Relaxed surfaces of La16SbAl15O48 (R3)

Miller indices refer to the conventional cell with roughly a = 10.8 Å, c = 26.4 Å. A slab's termination, or an adsorbate's site, needn't be the most stable one. Unless it was free, the lattice is the bulk crystal's, which may come from another functional.

A (10-14) slab (30 Al, 32 La, 96 O and 2 Sb atoms), relaxed in r2SCAN with the first 64 atoms held:
160
Lattice="10.8781 0 0 0 15.3064 0 0 0 26.3133" pbc="T T F"
O 3.05 9.356 11.616
La 0 5.413 11.729
O 7.931 5.462 11.74
La 10.868 9.393 11.733
La 0.004 1.647 11.809
O 2.914 1.634 11.762
La 5.439 1.644 11.811
Al 2.711 3.557 11.818
Al 8.159 3.568 11.811
La 5.432 5.459 11.805
Al 2.774 7.434 11.765
Al 8.073 7.39 11.796
La 5.439 9.283 11.791
Al 2.745 11.212 11.788
Al 8.158 11.176 11.813
La 0 13.133 11.824
O 2.515 13.118 11.847
O 7.975 13.103 11.752
Al 2.705 15.027 11.828
Al 8.181 15.039 11.82
O 8.393 1.664 11.878
O 2.476 5.501 11.892
O 8.367 9.291 11.865
La 5.463 13.056 11.856
O 6.495 7.461 12.935
O 1.486 7.96 12.919
O 6.685 15.121 13.029
O 1.235 15.165 13.026
O 4.154 3.638 13.076
O 9.622 3.767 13.099
O 4.145 11.303 13.11
O 9.599 11.362 13.07
O 1.444 3.327 13.228
O 6.872 3.427 13.223
O 1.437 11.019 13.204
O 6.869 11.11 13.244
O 3.944 7.255 13.283
O 9.411 14.836 13.256
O 3.943 14.898 13.321
O 8.914 7.28 13.392
Sb 0 7.252 14.37
La 2.729 1.596 14.496
O 5.29 1.601 14.495
La 8.157 1.607 14.488
O 10.63 1.579 14.471
Al 0.031 3.446 14.541
Al 5.439 3.505 14.483
La 2.831 5.383 14.526
O 5.567 5.415 14.497
La 8.056 5.369 14.535
Al 5.414 7.347 14.479
La 2.778 9.307 14.466
O 5.303 9.27 14.525
La 8.076 9.274 14.49
O 10.569 9.323 14.546
Al 5.439 11.174 14.506
Al 10.87 11.194 14.497
O 0.232 13.08 14.478
La 2.721 13.081 14.506
O 5.596 13.087 14.534
La 8.154 13.086 14.502
Al 0 14.987 14.487
Al 5.447 14.998 14.511
O 0.478 5.169 14.862
O 3.475 15.02 7.985
O 7.174 3.536 8.143
O 1.669 3.566 8.13
O 3.771 7.361 8.113
O 1.685 11.199 8.112
O 7.179 11.166 8.135
O 9.218 7.363 8.169
O 9.221 15.01 8.156
Sb 5.349 15.069 8.679
La 2.707 5.516 9.047
La 2.757 9.336 9.038
La 8.203 9.332 9.041
La 2.668 1.712 9.114
La 8.226 1.659 9.066
O 10.803 1.672 9.122
O 5.113 1.886 9.084
O 5.569 5.5 9.078
La 8.154 5.493 9.063
O 5.336 9.315 9.093
O 10.802 9.324 9.123
O 5.484 12.989 9.085
O 0.069 13.132 9.116
La 2.66 13.11 9.12
La 8.162 13.155 9.087
Al 0.221 3.567 9.211
Al 5.682 3.628 9.204
O 0.063 5.484 9.154
Al 5.226 7.384 9.195
Al 0.228 11.226 9.195
Al 5.686 11.16 9.209
Al 10.672 15.028 9.234
Al 10.665 7.397 9.255
O 9.436 3.647 10.238
O 1.488 7.468 10.153
O 6.922 7.505 10.172
O 3.978 11.333 10.233
O 9.431 11.276 10.209
O 1.459 15.108 10.228
O 3.937 3.803 10.303
O 7.031 15.22 10.326
O 4.273 14.927 10.58
O 6.67 3.419 10.693
O 1.225 3.48 10.704
O 4.236 7.238 10.69
O 6.682 11.078 10.703
O 1.244 11.169 10.675
O 9.699 14.963 10.737
O 9.693 7.309 10.798
O 3.956 3.541 15.616
O 9.39 3.563 15.616
O 6.944 7.392 15.566
O 1.624 7.501 15.574
O 3.962 11.266 15.617
O 9.388 11.328 15.603
O 1.503 15.107 15.591
O 6.954 15.076 15.585
O 6.701 3.405 16.051
O 4.222 7.247 16.129
O 1.263 11.06 16.079
O 6.697 11.104 16.09
O 4.202 14.874 16.079
O 9.63 14.872 16.091
O 1.312 3.186 16.247
O 9.647 7.205 16.318
Al 2.975 3.423 17.129
Al 8.39 3.489 17.099
Al 2.55 7.349 17.104
Al 7.921 7.32 17.102
Al 2.965 11.158 17.101
Al 8.39 11.17 17.084
Al 2.509 14.976 17.098
Al 7.933 14.972 17.09
La 5.439 1.548 17.249
O 8.242 1.56 17.198
O 2.653 5.372 17.17
O 8.006 5.357 17.193
O 2.84 9.25 17.215
O 8.217 9.254 17.161
La 0.023 13.033 17.246
O 2.633 13.051 17.186
La 5.462 13.05 17.246
O 8.076 13.061 17.216
O 2.931 1.486 17.289
La 10.831 1.519 17.307
La 0.089 5.325 17.336
La 5.462 5.381 17.282
La 5.437 9.243 17.264
La 10.867 9.218 17.291
O 4.439 3.522 18.2
O 9.828 3.503 18.216
O 1.097 7.355 18.174
O 6.473 7.361 18.181
O 4.428 11.19 18.191
O 9.855 11.16 18.179
O 1.026 14.965 18.176
O 6.472 14.998 18.172

A (01-12) slab (30 Al, 32 La, 96 O and 2 Sb atoms), relaxed in r2SCAN with the first 60 atoms held:
160
Lattice="10.7681 0 0 0 10.8781 0 0 0 30.601" pbc="T T F"
O 10.484 10.4 12.71
La 2.853 0 12.909
La 0.045 2.822 12.905
La 0.055 8.047 12.919
O 8.213 8.342 12.946
La 8.109 10.855 12.9
La 5.46 2.718 12.964
O 2.841 2.947 12.958
O 8.119 2.924 12.963
O 5.488 5.207 12.962
O 0.084 5.311 12.951
La 2.776 5.446 12.956
La 8.142 5.439 12.977
La 5.463 8.164 12.969
O 2.691 8.402 12.999
O 5.432 10.722 12.97
O 9.306 1.23 14.694
O 4.053 6.672 14.683
O 6.735 6.906 14.7
Sb 0.238 0 14.786
O 3.96 1.22 14.767
O 6.671 1.496 14.763
O 1.216 1.964 14.8
O 9.411 6.675 14.762
O 1.325 6.934 14.773
Al 8.166 2.734 14.871
Al 2.814 2.805 14.886
Al 5.506 5.439 14.869
Al 0.13 5.465 14.882
Al 2.846 8.104 14.93
Al 8.174 8.136 14.882
Al 5.483 10.871 14.88
O 4.304 3.958 15.032
O 9.665 3.973 14.968
O 6.969 4.204 15.026
O 1.676 4.383 14.974
O 4.301 9.375 14.99
O 6.966 9.633 14.982
O 9.618 9.339 15.129
O 1.699 9.392 15.472
La 8.21 0 16.793
O 5.526 0.149 16.789
O 2.772 2.512 16.788
O 8.259 2.525 16.783
La 5.525 2.71 16.785
La 0.147 2.802 16.809
La 2.846 5.439 16.779
La 8.212 5.435 16.797
O 0.112 5.575 16.806
O 5.55 5.687 16.768
O 3.022 7.828 16.85
O 8.144 7.924 16.815
La 0.171 8.1 16.842
La 5.533 8.16 16.795
La 2.906 0.01 16.889
O 0.092 0.309 16.859
O 4.089 4.106 18.335
O 6.818 3.995 18.497
O 1.459 9.441 18.536
O 9.518 9.598 18.535
O 6.664 4.038 7.743
La 5.519 2.784 9.045
La 7.881 5.344 8.998
O 7.883 7.861 9.025
O 5.498 0.139 9.075
O 0.19 0.303 9.077
O 8.339 2.372 9.147
O 2.696 2.505 9.111
O 0.172 5.614 9.065
O 2.78 7.912 9.118
La 8.036 0.082 9.237
O 5.257 5.832 9.213
La 2.725 0.134 9.306
La 0.031 2.648 9.305
La 2.779 5.533 9.325
La 0.073 7.99 9.251
La 5.431 8.129 9.303
O 9.393 9.5 10.537
O 6.749 4.034 10.78
O 1.351 9.451 10.807
O 1.365 4.028 10.919
O 4.055 4.142 10.871
O 9.453 4.113 10.88
O 6.746 9.485 10.929
O 4.036 9.584 10.903
Al 5.445 0.022 11.032
Al 8.151 2.72 11.045
Al 0.033 5.417 11.009
O 9.556 6.865 11.048
Al 8.114 8.113 10.973
Al 0.014 10.816 10.958
O 6.836 1.321 11.1
O 4.109 1.367 11.118
Al 2.783 2.744 11.07
Al 5.436 5.454 11.089
O 1.445 6.76 11.103
Al 2.743 8.186 11.079
O 1.445 1.292 11.208
O 9.539 1.38 11.156
O 6.809 6.759 11.187
O 4.107 6.88 11.256
O 1.406 3.998 18.523
O 9.47 4.162 18.513
O 6.824 9.443 18.495
O 4.159 9.552 18.541
Al 0.167 0.003 18.736
O 6.978 1.271 18.696
O 4.286 1.429 18.713
Al 2.83 2.698 18.661
Al 8.227 2.707 18.701
Al 0.138 5.438 18.695
Al 5.546 5.423 18.69
O 1.56 6.703 18.726
O 9.631 6.864 18.748
Al 2.871 8.093 18.726
Al 8.225 8.145 18.689
Al 5.569 10.876 18.686
O 1.59 1.262 18.758
O 9.653 1.455 18.82
O 6.946 6.685 18.804
O 4.29 6.778 18.92
O 2.848 2.848 20.494
O 0.105 5.271 20.525
O 2.826 8.264 20.543
O 8.24 8.324 20.51
O 0.197 10.695 20.528
O 5.602 10.803 20.524
La 0.216 2.696 20.645
O 8.134 2.91 20.56
La 8.275 5.493 20.632
La 5.502 2.617 20.658
La 2.779 5.418 20.74
La 0.166 8.137 20.717
La 5.559 8.194 20.71
La 2.853 10.842 20.712
La 8.258 10.829 20.662
O 5.665 5.134 20.76
O 1.517 1.327 22.304
O 4.204 1.323 22.296
O 9.658 1.273 22.269
Al 8.44 2.534 22.319
Al 2.783 2.674 22.348
O 1.481 6.769 22.317
O 9.571 6.779 22.301
O 6.939 6.936 22.299
O 6.899 1.572 22.414
O 1.398 4.033 22.412
Al 0.095 5.392 22.367
O 4.109 6.844 22.391
Al 2.797 8.219 22.371
Al 8.278 8.235 22.357
O 4.221 9.498 22.412
O 9.616 9.495 22.448
O 6.932 9.624 22.44
Al 0.195 10.808 22.351
Al 5.534 10.857 22.371
O 4.06 3.982 22.486
O 9.365 4.072 22.511
O 1.519 9.513 22.491
Sb 5.446 5.479 22.858
